Relaxed surfaces of Zr7N8 (Fm-3m)

Miller indices refer to the conventional cell with roughly a = 9.1 Å. A slab's termination, or an adsorbate's site, needn't be the most stable one. Unless it was free, the lattice is the bulk crystal's, which may come from another functional.

A (100) slab (24 N and 21 Zr atoms), relaxed in r2SCAN with the first 15 atoms held:
45
Lattice="6.4505 0 0 0 6.4505 0 0 0 26.4915" pbc="T T F"
N 3.225 0 12.15
Zr 1.613 1.613 12.15
Zr 4.838 1.613 12.15
N 0 3.225 12.15
N 3.225 3.225 12.061
Zr 1.613 4.838 12.15
Zr 4.838 4.838 12.15
N 0 0 12.238
Zr 0 0 14.43
Zr 3.225 0 14.43
N 1.55 1.55 14.43
N 4.9 1.55 14.43
Zr 0 3.225 14.43
N 1.55 4.9 14.43
N 4.9 4.9 14.43
N 0 0 7.414
N 3.225 0 7.565
N 0 3.225 7.565
N 3.225 3.225 7.598
Zr 1.578 1.578 7.721
Zr 4.872 1.578 7.721
Zr 1.578 4.872 7.721
Zr 4.872 4.872 7.721
N 1.66 1.66 9.846
N 4.791 1.66 9.846
N 1.66 4.791 9.846
N 4.791 4.791 9.846
Zr 3.225 0 9.869
Zr 0 3.225 9.869
Zr 3.225 3.225 9.867
N 0 0 16.604
Zr 1.609 1.609 16.73
Zr 4.842 1.609 16.73
Zr 1.609 4.842 16.73
Zr 4.842 4.842 16.73
N 3.225 0 16.755
N 0 3.225 16.755
N 3.225 3.225 16.857
Zr 3.225 0 18.902
N 1.705 1.705 18.933
N 4.746 1.705 18.933
Zr 0 3.225 18.902
N 1.705 4.746 18.933
N 4.746 4.746 18.933
Zr 3.225 3.225 19.003
